Relaxed structures: Fm-3m TiN(100) on P-3m1 CaCd2Sb2(10-11)

9 cells of TiN(100) on 2 of CaCd2Sb2(10-11), with [011] along [2-1-1-3]; the film is strained by +2.7% and −3.2% in the plane and +0.4% along its normal. The learned potential PET-MAD placed the film on the substrate, for up to three pairs of terminations. DFT then relaxed up to 6 Å on each side of the interface, with the rest of the substrate held and the rest of the film rigid, and the same atoms of each slab alone.

The strained slab of Fm-3m TiN(100) alone (54 N and 54 Ti atoms), relaxed in r2SCAN+rVV10:
108
Lattice="2.3329 8.5888 0 -9.3315 0 0 0 0 24" pbc="T T F"
N -7.216 0.829 6.662
N -0.735 1.783 6.661
N -3.587 2.738 6.662
N -6.438 3.692 6.662
N 0.042 4.647 6.661
N -2.809 5.6 6.662
N -5.661 6.555 6.661
N 0.82 7.509 6.662
N -2.031 8.463 6.661
Ti -2.55 0.829 6.844
Ti -5.401 1.782 6.844
Ti -8.252 2.737 6.844
Ti -1.772 3.692 6.844
Ti -4.623 4.646 6.844
Ti -7.475 5.601 6.844
Ti -0.995 6.555 6.844
Ti -3.846 7.509 6.844
Ti -6.697 8.463 6.844
N -2.549 0.828 8.821
N -5.401 1.784 8.821
N -8.251 2.736 8.821
N -1.773 3.693 8.821
N -4.622 4.644 8.821
N -7.475 5.601 8.821
N -0.994 6.554 8.821
N -3.845 7.509 8.821
N -6.697 8.464 8.821
Ti -7.214 0.827 8.872
Ti -0.737 1.786 8.872
Ti -3.585 2.736 8.872
Ti -6.439 3.695 8.872
Ti 0.044 4.644 8.872
Ti -2.81 5.602 8.872
Ti -5.659 6.553 8.872
Ti 0.82 7.509 8.872
Ti -2.031 8.464 8.872
Ti -2.55 0.83 10.915
Ti -5.4 1.782 10.916
Ti -8.252 2.739 10.915
Ti -1.77 3.689 10.915
Ti -4.624 4.648 10.916
Ti -7.474 5.6 10.915
Ti -0.995 6.556 10.916
Ti -3.845 7.509 10.915
Ti -6.696 8.463 10.916
N -7.215 0.829 10.977
N -0.734 1.782 10.977
N -3.587 2.739 10.977
N -6.437 3.691 10.977
N 0.042 4.647 10.977
N -2.808 5.599 10.977
N -5.66 6.555 10.977
N 0.82 7.509 10.977
N -2.031 8.463 10.977
N -2.548 0.828 13.046
N -5.4 1.782 13.046
N -8.251 2.736 13.046
N -1.771 3.691 13.046
N -4.622 4.645 13.046
N -7.473 5.599 13.046
N -0.993 6.553 13.046
N -3.844 7.508 13.046
N -6.696 8.462 13.046
Ti -7.215 0.83 13.075
Ti -0.735 1.785 13.075
Ti -3.587 2.739 13.075
Ti -6.438 3.693 13.075
Ti 0.042 4.648 13.075
Ti -2.809 5.602 13.075
Ti -5.66 6.556 13.075
Ti 0.82 7.511 13.075
Ti -2.031 8.465 13.075
N -7.215 0.827 15.18
Ti -2.55 0.827 15.159
Ti -5.402 1.782 15.159
N -0.734 1.781 15.18
Ti -8.253 2.736 15.159
N -3.586 2.736 15.18
N -6.437 3.69 15.18
Ti -1.773 3.69 15.159
Ti -4.624 4.645 15.159
N 0.043 4.644 15.18
Ti -7.476 5.599 15.159
N -2.808 5.598 15.18
N -5.66 6.553 15.18
Ti -0.995 6.553 15.159
Ti -3.847 7.508 15.159
N 0.821 7.507 15.18
Ti -6.698 8.462 15.159
N -2.031 8.461 15.18
Ti -7.215 0.827 17.165
Ti -0.734 1.781 17.165
Ti -3.586 2.736 17.165
Ti -6.437 3.69 17.165
Ti 0.043 4.644 17.165
Ti -2.808 5.598 17.165
Ti -5.659 6.553 17.165
Ti 0.821 7.507 17.165
Ti -2.03 8.461 17.165
N -2.549 0.829 17.354
N -5.4 1.783 17.354
N -8.252 2.737 17.354
N -1.771 3.692 17.354
N -4.623 4.646 17.354
N -7.474 5.6 17.354
N -0.994 6.555 17.354
N -3.845 7.509 17.354
N -6.696 8.463 17.354
